Relaxed structures: Al0.625Ga0.375N/Al0.125Ga0.875N on GaN(0001)

Each layer is strained to the substrate's lattice, and an alloy is one quasirandom cell.

A superlattice of the two layers (Al20Ga28N48), relaxed in r2SCAN:
96
Lattice="6.364 0 0 -3.182 5.5114 0 0 0 30.4965" pbc="T T T"
N 0 3.668 0.621
N 1.589 0.922 0.666
N 4.775 0.922 0.666
N 3.182 3.671 0.682
Al 0 1.837 1.225
Al 3.182 1.83 1.23
Al -1.585 4.594 1.213
Al 1.585 4.594 1.213
N 0 1.796 3.122
N 3.182 1.792 3.125
N -1.587 4.636 3.105
N 1.587 4.636 3.105
Al 1.591 0.922 3.723
Al 4.773 0.922 3.723
Ga 0 3.673 3.721
Ga 3.182 3.674 3.712
N 1.591 0.958 5.633
N 4.774 0.958 5.633
N 0 3.638 5.667
N 3.182 3.639 5.661
Al 0 1.833 6.237
Al 3.182 1.834 6.235
Ga -1.592 4.598 6.263
Ga 1.592 4.598 6.263
N 0 1.878 8.135
N 3.182 1.879 8.133
N -1.591 4.556 8.224
N 1.591 4.556 8.224
Ga 1.592 0.93 8.776
Ga 4.772 0.93 8.776
Al 0 3.668 8.783
Al 3.182 3.668 8.785
N 1.592 0.925 10.732
N 4.772 0.925 10.732
N 0 3.667 10.686
N 3.182 3.667 10.69
Al 0 1.839 11.283
Al 3.182 1.838 11.29
Al -1.59 4.591 11.261
Al 1.59 4.591 11.261
N 0 1.798 13.174
N 3.182 1.796 13.186
N -1.589 4.633 13.153
N 1.589 4.633 13.153
Al 1.587 0.92 13.77
Al 4.777 0.92 13.77
Ga 0 3.673 13.776
Ga 3.182 3.678 13.771
N 1.553 0.938 15.677
N 4.811 0.938 15.677
N 0 3.636 15.728
N 3.182 3.679 15.717
Al 0 1.834 16.312
Ga 3.182 1.829 16.305
Ga -1.587 4.601 16.329
Ga 1.587 4.601 16.329
N 0 1.875 18.224
N 3.182 1.834 18.26
N -1.556 4.576 18.289
N 1.556 4.576 18.289
Ga 1.584 0.922 18.883
Ga 4.78 0.922 18.883
Al 0 3.666 18.875
Ga 3.182 3.674 18.888
N 1.589 0.919 20.842
N 4.775 0.919 20.842
N 0 3.668 20.782
N 3.182 3.671 20.848
Ga 0 1.843 21.465
Ga 3.182 1.833 21.474
Ga -1.583 4.588 21.46
Ga 1.583 4.588 21.46
N 0 1.838 23.423
N 3.182 1.832 23.438
N -1.586 4.591 23.426
N 1.586 4.591 23.426
Ga 1.586 0.917 24.065
Ga 4.778 0.917 24.065
Ga 0 3.67 24.067
Ga 3.182 3.675 24.053
N 1.552 0.935 26.034
N 4.812 0.935 26.034
N 0 3.632 26.029
N 3.182 3.677 26.013
Al 0 1.839 26.641
Ga 3.182 1.835 26.63
Ga -1.587 4.59 26.646
Ga 1.587 4.59 26.646
N 0 1.88 28.549
N 3.182 1.837 28.582
N -1.555 4.572 28.611
N 1.555 4.572 28.611
Ga 1.584 0.923 29.201
Ga 4.78 0.923 29.201
Al 0 3.666 29.207
Ga 3.182 3.673 29.217

A superlattice of the two layers (Al17Ga31N48), relaxed in r2SCAN:
96
Lattice="6.364 0 0 -3.182 5.5114 0 0 0 30.4965" pbc="T T T"
N 0 1.797 0.649
N -1.587 4.638 0.629
N 1.588 4.638 0.629
N 3.182 1.794 0.652
Al 1.591 0.924 1.236
Al 4.773 0.924 1.236
Ga 0 3.674 1.23
Ga 3.182 3.675 1.221
N 1.59 0.959 3.141
N 4.774 0.959 3.141
N 0 3.639 3.173
N 3.182 3.639 3.168
Al 0 1.834 3.744
Al 3.182 1.835 3.741
Ga -1.592 4.599 3.767
Ga 1.592 4.599 3.767
N 0 1.878 5.637
N 3.182 1.878 5.635
N -1.591 4.556 5.724
N 1.591 4.556 5.724
Ga 1.591 0.93 6.275
Ga 4.773 0.93 6.275
Al 0 3.668 6.283
Al 3.182 3.668 6.283
N 1.591 0.925 8.225
N 4.773 0.925 8.225
N 0 3.667 8.182
N 3.182 3.667 8.182
Al 0 1.838 8.776
Al 3.182 1.838 8.778
Al -1.591 4.591 8.752
Al 1.591 4.591 8.752
N -1.591 4.635 10.64
N 1.591 4.635 10.64
N 0 1.795 10.663
N 3.182 1.796 10.666
Al 1.59 0.922 11.256
Al 4.774 0.922 11.256
Ga 0 3.673 11.251
Ga 3.182 3.675 11.255
N 1.589 0.959 13.16
N 4.775 0.959 13.16
N 0 3.636 13.192
N 3.182 3.638 13.199
Al 0 1.832 13.768
Al 3.182 1.828 13.758
Ga -1.589 4.6 13.786
Ga 1.588 4.6 13.786
N 3.182 1.831 15.651
N 0 1.873 15.67
N -1.557 4.574 15.736
N 1.556 4.574 15.736
Ga 1.59 0.924 16.312
Ga 4.774 0.924 16.312
Al 0 3.664 16.312
Ga 3.182 3.663 16.318
N 0 3.667 18.211
N 1.592 0.92 18.266
N 4.772 0.92 18.266
N 3.182 3.667 18.272
Ga 0 1.841 18.884
Ga 3.182 1.833 18.901
Ga -1.583 4.587 18.88
Ga 1.583 4.587 18.88
N 0 1.837 20.837
N -1.586 4.592 20.84
N 1.586 4.592 20.84
N 3.182 1.832 20.858
Ga 1.586 0.916 21.478
Ga 4.778 0.916 21.478
Ga 0 3.67 21.477
Ga 3.182 3.676 21.466
N 1.552 0.936 23.442
N 4.812 0.936 23.442
N 0 3.633 23.435
N 3.182 3.678 23.42
Al 0 1.84 24.046
Ga 3.182 1.836 24.035
Ga -1.587 4.591 24.051
Ga 1.587 4.591 24.051
N 0 1.881 25.948
N 3.182 1.839 25.983
N -1.556 4.573 26.01
N 1.556 4.573 26.01
Ga 1.584 0.924 26.596
Ga 4.781 0.924 26.596
Al 0 3.667 26.6
Ga 3.182 3.675 26.612
N 1.588 0.923 28.548
N 4.776 0.923 28.548
N 0 3.668 28.503
N 3.182 3.672 28.567
Ga 0 1.839 29.181
Ga 3.182 1.831 29.185
Ga -1.583 4.595 29.168
Ga 1.583 4.595 29.168
